Relaxed structures from a DFT study of an N dangling bond (backed by two Si) near the interface of nitrided SiO2 on Si(001)

They can include metastable forms and reference structures, such as a clean host or a free molecule. Learned potentials proposed many of the starting structures, and made any amorphous part.

A reaction's end (H6N9O79Si169, charge +1), relaxed in r2SCAN:
263
Lattice="12.1738 0 0 0 12.1738 0 0.1774 0.0424 29.7856" pbc="T T T"
O 0.752 5.762 0.129
O 4.849 9.826 0.186
Si 1.606 0.268 0.311
Si 10.683 11.698 0.264
O 7.166 2.692 0.392
Si 8.747 3.068 0.509
Si 4.03 5.378 0.544
Si 6.365 10.345 0.533
H 7.99 0.288 0.644
O 1.293 3.402 0.642
Si 10.766 7.899 0.574
Si 5.763 1.933 0.667
Si 8.485 7.003 0.711
Si 3.395 9.275 0.707
Si 0.08 6.353 1.538
Si 9.798 1.261 1.728
Si 1.416 2.197 1.737
Si 10.933 9.886 1.82
Si 4.847 3.684 1.938
Si 8.616 4.973 1.895
Si 3.749 7.283 1.883
Si 7.341 8.646 1.91
Si 6.107 0.024 1.992
Si 2.407 10.945 1.966
Si 11.647 1.839 3.087
Si 10.563 5.453 3.081
Si 1.829 6.761 3.12
Si 8.025 0.631 3.215
Si 6.745 4.329 3.199
Si 5.549 7.923 3.237
Si 9.156 9.294 3.242
Si 0.585 10.316 3.24
Si 3.074 2.968 3.254
Si 4.242 11.635 3.284
Si 0.033 0.039 4.545
Si 11.062 3.655 4.519
Si 2.42 4.889 4.497
Si 9.854 7.329 4.457
Si 7.372 2.481 4.557
Si 6.149 6.109 4.61
Si 1.249 8.51 4.591
Si 4.894 9.758 4.582
Si 3.697 1.245 4.692
Si 8.572 11.037 4.671
Si 9.215 3.085 5.887
Si 0.656 4.283 5.918
Si 4.267 5.492 5.881
Si 8.022 6.728 5.874
Si 11.598 7.929 5.922
Si 3.079 9.138 5.932
Si 6.719 10.387 5.944
Si 1.838 0.622 5.96
Si 5.568 1.859 5.955
Si 10.426 11.616 5.964
Si 6.136 0.027 7.321
Si 9.803 1.275 7.296
Si 1.26 2.474 7.304
Si 4.908 3.693 7.284
Si 8.602 4.91 7.27
Si 0.044 6.109 7.289
Si 3.688 7.303 7.287
Si 7.373 8.538 7.266
Si 11.015 9.757 7.301
Si 2.469 10.96 7.299
Si 7.982 0.634 8.643
Si 6.75 4.314 8.622
Si 5.534 7.919 8.621
Si 9.18 9.153 8.645
Si 11.618 1.873 8.664
Si 3.089 3.078 8.654
Si 10.405 5.523 8.654
Si 1.867 6.711 8.657
Si 0.666 10.341 8.667
Si 4.297 11.582 8.65
Si 0.059 0.017 9.99
Si 3.681 1.236 9.996
Si 7.364 2.472 9.97
Si 11.027 3.709 10.012
Si 2.504 4.906 10.036
Si 6.149 6.124 10.023
Si 9.785 7.339 10.031
Si 1.258 8.518 10.045
Si 4.899 9.738 9.996
Si 8.574 10.975 10.005
Si 5.525 1.86 11.302
Si 9.189 3.1 11.326
Si 6.729 10.349 11.336
Si 10.419 11.573 11.341
Si 1.87 0.61 11.37
Si 0.68 4.292 11.387
Si 4.326 5.547 11.408
Si 7.969 6.723 11.402
Si 11.598 7.936 11.413
Si 3.084 9.13 11.399
Si 9.836 1.265 12.625
Si 6.079 12.188 12.636
Si 1.307 2.447 12.718
Si 4.984 3.681 12.683
Si 8.585 4.876 12.748
Si 7.339 8.558 12.749
Si 12.216 6.097 12.76
Si 3.712 7.361 12.832
Si 10.994 9.781 12.767
Si 2.422 10.945 12.752
Si 7.956 0.666 13.854
Si 11.648 1.819 14.046
Si 3.187 3.058 14.021
Si 4.268 11.562 14.042
Si 6.77 4.256 14.117
Si 10.415 5.421 14.128
Si 9.155 9.185 14.105
Si 1.828 6.737 14.151
Si 5.566 7.983 14.204
Si 0.61 10.36 14.198
Si 8.524 11.137 15.305
Si 3.756 1.231 15.385
Si 7.408 2.363 15.361
Si 2.523 4.843 15.366
Si 9.79 7.291 15.376
Si 12.186 0.053 15.533
Si 11.042 3.571 15.491
Si 6.169 6.054 15.498
Si 1.178 8.527 15.597
Si 4.961 9.89 15.556
Si 5.755 1.292 16.63
Si 1.866 0.916 16.746
Si 9.366 2.416 16.677
Si 0.882 3.871 16.716
Si 4.171 5.821 16.731
Si 7.936 6.975 16.736
Si 6.616 11.232 16.703
Si 10.112 12.178 16.697
Si 3.185 8.895 16.81
Si 11.379 8.071 16.887
H 10.795 9.441 16.926
O 3.706 7.36 17.009
O 7.263 8.496 17.008
O 1.389 2.405 17.278
H 5.578 1.861 17.992
O 0.728 4.893 17.968
O 2.335 12.15 18.006
O 9.02 3.223 18.1
O 4.228 5.168 18.223
N 9.96 11.338 18.235
N 3.008 9.487 18.445
O 0.417 10.481 18.368
N 7.184 10.806 18.355
Si 7.044 9.101 18.518
Si 1.953 10.794 18.824
Si 8.412 6.687 19.037
O 5.565 8.721 19.005
Si 8.476 11.668 19.101
Si 11.195 7.465 19.244
Si 11.202 10.578 19.204
O 8.199 1.097 19.272
O 8.136 8.284 19.413
Si 8.383 2.7 19.508
Si 0.843 5.225 19.55
O 7.143 5.843 19.55
Si 4.077 8.74 19.613
Si 3.811 5.591 19.744
N 9.954 6.206 19.674
O 0.436 6.796 19.722
O 6.906 3.289 19.872
O 3.712 7.196 19.946
N 10.973 9.018 20.039
O 2.344 4.977 20.083
O 11.884 4.346 20.296
O 1.961 11.022 20.419
O 11.34 11.705 20.38
Si 6.548 4.726 20.55
O 8.764 11.149 20.61
Si 10.366 4.796 20.71
O 4.949 4.92 20.68
N 9.397 3.298 20.788
O 4.064 9.637 20.964
Si 10.095 11.671 21.423
Si 2.922 10.574 21.646
Si 10.745 9.006 21.782
O 7.338 4.978 21.941
O 9.837 0.897 22.081
O 9.441 8.168 22.224
Si 9.31 2.396 22.305
O 10.479 5.34 22.251
O 3.461 11.943 22.304
O 10.496 10.487 22.417
O 12.054 8.464 22.569
O 2.187 9.68 22.757
O 7.839 2.236 22.997
O 5.835 0.512 23.057
O 10.38 3.004 23.333
Si 7.045 5.633 23.393
Si 10.976 4.485 23.547
O 5.445 5.533 23.47
O 7.442 7.197 23.53
Si 4.305 0.325 23.554
O 0.412 4.446 23.614
Si 0.954 9.099 23.607
Si 8.748 8.153 23.703
Si 6.985 1.227 23.96
O 2.892 5.23 23.995
O 3.846 1.776 24.149
O 8.392 9.644 24.249
O 7.921 0.064 24.52
O 7.777 4.762 24.54
O 0.383 10.285 24.532
Si 4.364 5.427 24.635
H 9.669 7.531 24.649
O 1.413 7.905 24.593
Si 1.569 4.633 24.713
O 4.167 11.404 24.743
O 10.352 5.02 24.93
O 10.288 11.446 25.039
Si 8.731 10.987 25.113
O 6.191 1.971 25.193
Si 4.644 2.459 25.422
O 1.868 3.281 25.544
O 4.651 4.082 25.492
O 4.495 6.785 25.507
Si 8.954 4.589 25.653
Si 11.656 10.92 25.7
O 1.114 5.643 25.869
O 5.354 9.379 25.888
Si 0.888 7.213 25.957
Si 4.366 10.652 26.141
O 9.023 3.091 26.23
O 11.491 7.405 26.238
Si 5.252 7.855 26.462
O 0.337 12.056 26.465
O 2.977 10.008 26.709
O 8.372 10.713 26.655
O 6.723 7.338 26.805
N 3.787 2.035 26.885
O 8.689 5.612 26.863
O 11.258 9.864 26.853
Si 2.303 2.915 27.059
O 1.682 7.781 27.233
O 9.208 8.164 27.258
Si 10.8 8.401 27.297
O 4.864 11.729 27.262
O 10.828 1.578 27.465
Si 8.136 6.98 27.475
Si 9.304 2.174 27.566
Si 12.226 0.868 27.719
Si 2.856 8.741 27.717
O 1.197 1.99 27.75
O 4.285 7.958 27.769
N 8.211 0.992 27.889
Si 4.221 0.838 28.031
O 2.347 4.231 28.044
Si 8.42 11.547 28.053
O 9.476 3.301 28.794
O 11.345 8.131 28.792
O 2.948 0.361 28.944
O 7.298 10.704 28.942
O 9.85 11.215 28.891
O 5.265 1.506 29.067
O 7.922 6.781 29.062
H 5.142 5.625 29.194
O 2.54 9.184 29.235
N 0.202 0.097 29.318
Si 2.091 4.687 29.586
H 8.147 0.677 29.736
